Relaxed point defects in MgS (Fm-3m)

Each is one defect in a periodic cell, named by the atoms that it adds and removes. Nearby atoms may have rearranged, and its site needn't be the most stable one. Unless it was free, the lattice is the bulk crystal's, which may come from another functional.

Mg in place of one S atom (Mg28S26, charge +3, atomic moments summing to 0.3 μB), loosely relaxed in r2SCAN:
54
Lattice="-7.8046 0 7.8046 0 7.8046 7.8046 -7.8046 7.8046 0" pbc="T T T"
S -2.742 2.59 2.58
S -5.207 5.056 2.593
S -7.656 7.937 2.649
Mg -0.46 2.819 2.805
Mg -4.99 7.329 2.822
S -5.218 2.597 5.056
Mg -10.38 5.234 5.226
S -7.774 5.211 5.213
Mg -5.196 5.214 5.209
S -2.6 5.208 5.206
S -10.4 7.83 5.205
S -5.163 7.847 5.212
Mg -10.399 10.41 5.202
S -7.771 10.439 5.21
Mg -7.791 7.817 5.265
Mg -5.182 10.43 5.375
Mg -4.999 2.826 7.336
S -10.393 5.216 7.834
S -5.163 5.221 7.836
Mg -7.785 5.272 7.819
Mg -10.344 7.822 7.812
S -7.783 7.833 7.827
Mg -5.176 7.821 7.817
Mg -0.027 7.776 7.773
S -2.559 7.854 7.849
S -10.401 10.444 7.831
Mg -7.792 10.436 7.816
S -5.212 10.396 7.826
Mg -2.643 10.43 7.802
S -7.766 13.045 7.841
Mg -5.183 12.976 7.805
Mg -10.352 13.066 7.814
S -12.959 7.926 7.941
S -7.637 2.654 7.967
Mg -13.835 9.545 9.565
Mg -5.264 10.345 10.344
Mg -10.394 5.207 10.413
S -7.767 5.222 10.441
Mg -5.18 5.381 10.424
S -10.4 7.843 10.443
Mg -7.789 7.823 10.431
S -5.212 7.831 10.393
Mg -2.634 7.806 10.424
Mg -10.238 10.428 10.421
S -7.788 10.401 10.396
S -10.413 12.999 10.419
Mg -7.801 12.979 10.423
S -7.765 7.85 13.045
Mg -5.184 7.811 12.975
S -10.406 10.431 12.998
Mg -7.801 10.427 12.966
S -12.991 13.004 12.996
Mg -10.354 7.821 13.062
Mg -15.598 13.06 13.058

Mg in place of one S atom (Mg28S26, charge -1, atomic moments summing to 0.3 μB), loosely relaxed in r2SCAN:
54
Lattice="-7.8046 0 7.8046 0 7.8046 7.8046 -7.8046 7.8046 0" pbc="T T T"
Mg -2.608 2.605 0.007
Mg -5.199 2.605 2.599
S -2.598 2.603 2.599
S -5.199 5.172 2.603
Mg -5.197 7.686 2.611
Mg -10.381 7.787 2.613
S -7.827 7.765 2.583
S -7.742 10.408 5.137
Mg -7.796 2.603 5.195
S -5.203 2.604 5.201
Mg -10.399 5.203 5.208
S -7.795 5.222 5.194
Mg -5.19 5.224 5.227
S -2.584 5.181 5.218
Mg -12.994 7.786 5.228
S -10.389 7.832 5.218
Mg -7.769 7.82 5.172
S -5.18 7.756 5.231
Mg -10.365 10.409 5.242
S -7.918 2.606 7.689
Mg -5.388 2.619 7.714
Mg -7.807 0.005 7.8
S -10.414 5.223 7.812
Mg -7.81 5.206 7.797
S -5.224 5.258 7.774
S -13.026 7.762 7.78
Mg -10.439 7.823 7.84
S -7.818 7.831 7.789
Mg -5.212 7.79 7.779
S -2.606 7.791 7.813
Mg -7.842 10.409 7.763
S -5.2 10.409 7.801
Mg -10.44 12.998 7.836
S -7.818 12.985 7.789
S -10.469 10.411 7.871
Mg -7.884 2.613 10.222
Mg -10.379 5.222 10.417
S -7.83 5.255 10.384
Mg -5.208 5.325 10.398
S -10.376 7.757 10.429
Mg -7.827 7.789 10.395
S -5.202 7.841 10.404
Mg -12.996 10.407 10.397
S -7.799 10.409 10.406
Mg -7.826 13.03 10.394
S -10.379 13.053 10.425
Mg -10.311 10.402 10.593
Mg -10.398 7.808 13.015
S -7.793 7.79 13.001
Mg -15.574 12.995 12.973
S -12.986 13.054 13.031
Mg -12.824 10.396 13.085
S -10.29 10.407 13.123
Mg -13.018 13.03 15.583

Mg in place of one S atom (Mg28S26, charge -3, atomic moments summing to 0.3 μB), relaxed in r2SCAN:
54
Lattice="-7.8046 0 7.8046 0 7.8046 7.8046 -7.8046 7.8046 0" pbc="T T T"
Mg -5.2 2.604 2.599
S -2.607 2.604 2.61
Mg -7.818 5.227 2.6
S -5.201 5.192 2.601
S -7.887 7.732 2.598
Mg -5.215 7.813 2.612
Mg -7.806 2.602 5.21
S -5.194 2.603 5.187
S -7.813 5.21 5.213
Mg -5.201 5.231 5.218
S -2.597 5.212 5.204
S -10.404 7.807 5.208
Mg -7.772 7.825 5.174
Mg -10.368 10.41 5.23
S -7.828 10.406 5.244
S -5.199 7.738 5.285
S -7.9 2.604 7.71
S -5.203 5.277 7.721
S -13.012 7.738 7.729
Mg -10.401 2.605 7.798
Mg -5.28 2.618 7.801
Mg -13.004 5.231 7.782
S -10.393 5.212 7.797
Mg -7.771 5.175 7.835
Mg -15.577 7.836 7.832
Mg -10.442 7.832 7.842
S -7.806 7.803 7.802
Mg -5.202 7.784 7.789
S -2.589 7.801 7.794
S -10.376 10.411 7.76
Mg -7.837 10.408 7.775
S -5.208 10.411 7.816
Mg -10.436 12.99 7.834
S -7.802 13.012 7.8
Mg -7.791 2.595 10.322
Mg -10.384 5.236 10.405
S -7.878 5.27 10.402
S -10.329 7.744 10.411
Mg -7.824 7.778 10.405
S -5.202 7.821 10.405
Mg -13 10.405 10.395
S -7.792 10.409 10.396
Mg -12.997 12.998 10.401
S -10.321 13.085 10.41
Mg -10.391 15.589 10.407
Mg -10.405 10.42 10.497
Mg -10.435 7.839 12.978
S -7.813 7.8 13.015
Mg -12.928 10.397 12.991
Mg -15.572 12.988 12.973
Mg -10.434 12.984 12.98
Mg -13.007 15.585 13.028
S -10.306 10.411 13.103
S -13.001 13.079 13.081

One S vacancy (Mg64S63, charge +2), relaxed in r2SCAN:
127
Lattice="-10.4061 0 10.4061 0 10.4061 10.4061 -10.4061 10.4061 0" pbc="T T T"
S -2.678 2.602 2.6
Mg -0.264 2.602 2.602
S -5.207 5.199 2.601
Mg -2.627 5.215 2.601
S -7.804 7.728 2.602
Mg -5.191 7.779 2.601
Mg -7.805 10.142 2.601
S -10.348 10.464 2.601
S -7.805 10.464 5.145
S -10.349 13.008 5.146
S -5.207 2.601 5.199
Mg -2.626 2.602 5.215
S -7.805 5.199 5.199
Mg -5.206 5.201 5.2
S -2.596 5.196 5.195
Mg -0.006 5.209 5.209
Mg -13.008 7.804 5.208
S -10.399 7.81 5.196
Mg -7.804 7.779 5.215
S -5.21 7.811 5.195
Mg -2.602 7.805 5.208
S -13.002 10.413 5.195
Mg -10.412 10.4 5.209
Mg -5.198 10.401 5.208
Mg -7.805 13.008 5.467
S -7.806 2.602 7.728
Mg -5.191 2.602 7.779
Mg -13.008 5.208 7.805
S -10.399 5.195 7.81
Mg -7.805 5.215 7.779
S -5.211 5.196 7.81
Mg -2.602 5.208 7.805
Mg -15.604 7.804 7.804
S -13.008 7.804 7.804
Mg -10.411 7.804 7.805
S -7.805 7.805 7.805
Mg -5.198 7.805 7.804
S -2.602 7.805 7.805
Mg -0.005 7.805 7.805
S -15.617 10.413 7.81
Mg -13.008 10.401 7.804
S -10.398 10.413 7.799
Mg -7.804 10.394 7.83
S -5.21 10.414 7.798
Mg -2.602 10.401 7.804
S -13.008 13.008 7.805
Mg -10.418 13.008 7.83
Mg -5.19 13.008 7.831
S -10.398 15.602 7.799
Mg -7.804 15.622 7.83
S -7.803 13.007 7.881
Mg -7.805 2.602 10.142
S -13.002 5.195 10.413
Mg -10.411 5.208 10.401
Mg -5.197 5.209 10.4
S -15.617 7.81 10.413
Mg -13.008 7.804 10.401
S -10.399 7.799 10.413
Mg -7.805 7.83 10.394
S -5.211 7.799 10.413
Mg -2.601 7.805 10.401
Mg -15.603 10.4 10.4
S -13.013 10.413 10.414
Mg -10.403 10.408 10.409
S -7.804 10.41 10.41
Mg -5.205 10.409 10.408
S -2.595 10.414 10.413
Mg -0.005 10.401 10.401
Mg -12.983 13.008 10.394
S -10.402 13.007 10.41
Mg -7.804 13.008 10.437
S -5.207 13.008 10.41
Mg -2.628 13.008 10.393
S -13.014 15.602 10.414
Mg -10.403 15.607 10.409
S -7.804 15.605 10.41
Mg -5.205 15.607 10.408
S -10.399 18.217 10.413
Mg -7.805 18.185 10.394
S -10.346 2.602 10.466
S -7.805 5.145 10.464
S -18.211 10.464 10.464
S -15.666 13.008 10.462
S -10.348 5.145 13.007
Mg -7.805 5.467 13.008
S -13.008 7.805 13.008
Mg -10.418 7.83 13.007
Mg -5.191 7.83 13.007
S -7.805 7.881 13.007
Mg -12.982 10.394 13.008
S -10.402 10.41 13.008
Mg -7.805 10.438 13.007
S -5.207 10.41 13.007
Mg -2.627 10.394 13.007
S -15.668 10.465 13.008
Mg -15.346 13.008 13.007
S -12.932 13.007 13.009
Mg -10.375 13.008 13.008
S -7.805 13.008 13.007
Mg -5.234 13.008 13.007
S -15.667 15.551 13.008
Mg -12.982 15.622 13.008
S -10.402 15.605 13.008
Mg -7.805 15.578 13.008
S -13.008 18.211 13.008
Mg -10.418 18.185 13.008
S -15.669 13.008 15.549
S -10.399 7.799 15.602
Mg -7.805 7.83 15.622
S -13.014 10.414 15.602
Mg -10.404 10.409 15.607
S -7.805 10.41 15.605
Mg -5.206 10.408 15.607
Mg -12.982 13.008 15.622
S -10.402 13.008 15.605
Mg -7.805 13.008 15.578
S -18.211 15.552 15.551
Mg -15.604 15.615 15.615
S -13.014 15.601 15.602
Mg -10.404 15.607 15.607
S -15.617 18.205 15.602
S -10.399 10.414 18.217
Mg -7.805 10.394 18.185
S -13.008 13.008 18.211
Mg -10.419 13.008 18.184
S -15.616 15.601 18.205
S -18.211 18.211 18.211

One Mg vacancy (Mg63S64, charge -2), relaxed in r2SCAN:
127
Lattice="-10.4061 0 10.4061 0 10.4061 10.4061 -10.4061 10.4061 0" pbc="T T T"
Mg -2.535 2.535 0
Mg -5.203 5.203 0
Mg -7.871 7.871 0
Mg -2.536 -0.001 2.536
Mg 0 2.535 2.535
Mg -10.407 7.871 2.534
Mg -7.871 10.406 2.533
S -2.606 2.606 2.606
S -5.203 5.203 2.608
S -7.8 7.8 2.607
S -10.406 10.406 2.696
Mg -5.203 0 5.203
S -5.203 2.606 5.203
Mg -10.406 5.203 5.203
S -7.798 5.203 5.202
Mg -5.202 5.201 5.203
S -2.607 5.203 5.203
Mg 0 5.203 5.203
Mg -13.002 7.811 5.195
S -10.406 7.791 5.205
Mg -7.811 7.811 5.196
S -5.203 7.797 5.202
S -13.022 10.406 5.206
Mg -10.407 10.406 5.179
S -7.793 10.406 5.205
Mg -5.203 10.406 5.203
Mg -13.002 13.001 5.195
S -10.407 13.021 5.206
Mg -7.811 13.001 5.195
S -7.799 2.607 7.8
Mg -13.001 5.194 7.811
S -10.405 5.206 7.792
Mg -7.81 5.196 7.81
S -5.203 5.203 7.799
Mg -15.616 7.81 7.81
S -13.01 7.801 7.801
Mg -10.406 7.795 7.794
S -7.802 7.802 7.803
Mg -5.195 7.811 7.811
S -2.606 7.8 7.8
S -15.606 10.406 7.79
Mg -13.016 10.406 7.795
S -10.405 10.406 7.795
Mg -7.794 10.406 7.794
S -5.206 10.406 7.793
Mg -15.617 13.001 7.81
S -13.011 13.011 7.801
Mg -10.406 13.017 7.795
S -7.801 13.01 7.802
Mg -5.195 13.001 7.811
Mg -13.001 15.617 7.811
S -10.406 15.606 7.792
Mg -7.81 15.616 7.81
Mg -7.87 0 7.869
Mg -10.405 2.535 7.871
Mg -2.534 10.406 7.871
Mg -7.871 2.535 10.406
S -10.406 2.695 10.406
S -13.02 5.206 10.406
Mg -10.406 5.178 10.406
S -7.791 5.206 10.405
Mg -5.203 5.203 10.406
S -15.605 7.791 10.404
Mg -13.016 7.795 10.406
S -10.406 7.794 10.405
Mg -7.795 7.795 10.407
S -5.206 7.791 10.406
Mg -2.535 7.871 10.407
S -18.116 10.406 10.404
Mg -15.634 10.406 10.405
S -13.017 10.406 10.407
Mg -10.406 10.406 10.407
S -7.794 10.406 10.404
Mg -5.178 10.406 10.407
S -2.695 10.406 10.407
S -15.606 13.021 10.405
Mg -13.017 13.017 10.406
S -10.406 13.017 10.406
Mg -7.795 13.017 10.406
S -5.206 13.021 10.407
S -13.021 15.606 10.406
Mg -10.406 15.634 10.406
S -7.791 15.605 10.405
S -10.406 18.116 10.405
Mg -13.001 5.195 13.001
S -10.406 5.206 13.021
Mg -7.811 5.194 13
Mg -15.617 7.811 13
S -13.011 7.802 13.01
Mg -10.406 7.795 13.016
S -7.801 7.801 13.012
Mg -5.195 7.811 13.001
S -15.605 10.406 13.019
Mg -13.017 10.406 13.017
S -10.406 10.406 13.018
Mg -7.795 10.406 13.015
S -5.206 10.406 13.022
S -18.206 13.012 13.012
Mg -15.616 13.001 13.001
S -13.01 13.01 13.01
Mg -10.406 13.017 13.017
S -7.801 13.011 13.011
Mg -5.195 13.001 13.002
S -15.609 15.609 13.013
Mg -13.001 15.616 13.001
S -10.406 15.606 13.021
Mg -7.811 15.617 13
S -13.013 18.205 13.013
Mg -13.001 7.811 15.617
S -10.405 7.791 15.605
Mg -7.81 7.81 15.618
S -13.019 10.406 15.606
Mg -10.404 10.406 15.634
S -7.79 10.406 15.604
S -15.609 13.015 15.609
Mg -13 13.001 15.616
S -10.405 13.02 15.606
Mg -7.81 13.001 15.617
S -18.205 15.609 15.608
Mg -15.609 15.61 15.609
S -13.014 15.609 15.609
S -15.609 18.206 15.608
S -10.405 10.406 18.116
S -13.012 13.012 18.206
S -15.608 15.608 18.205
S -18.205 18.205 18.207
Mg -10.405 7.871 18.276
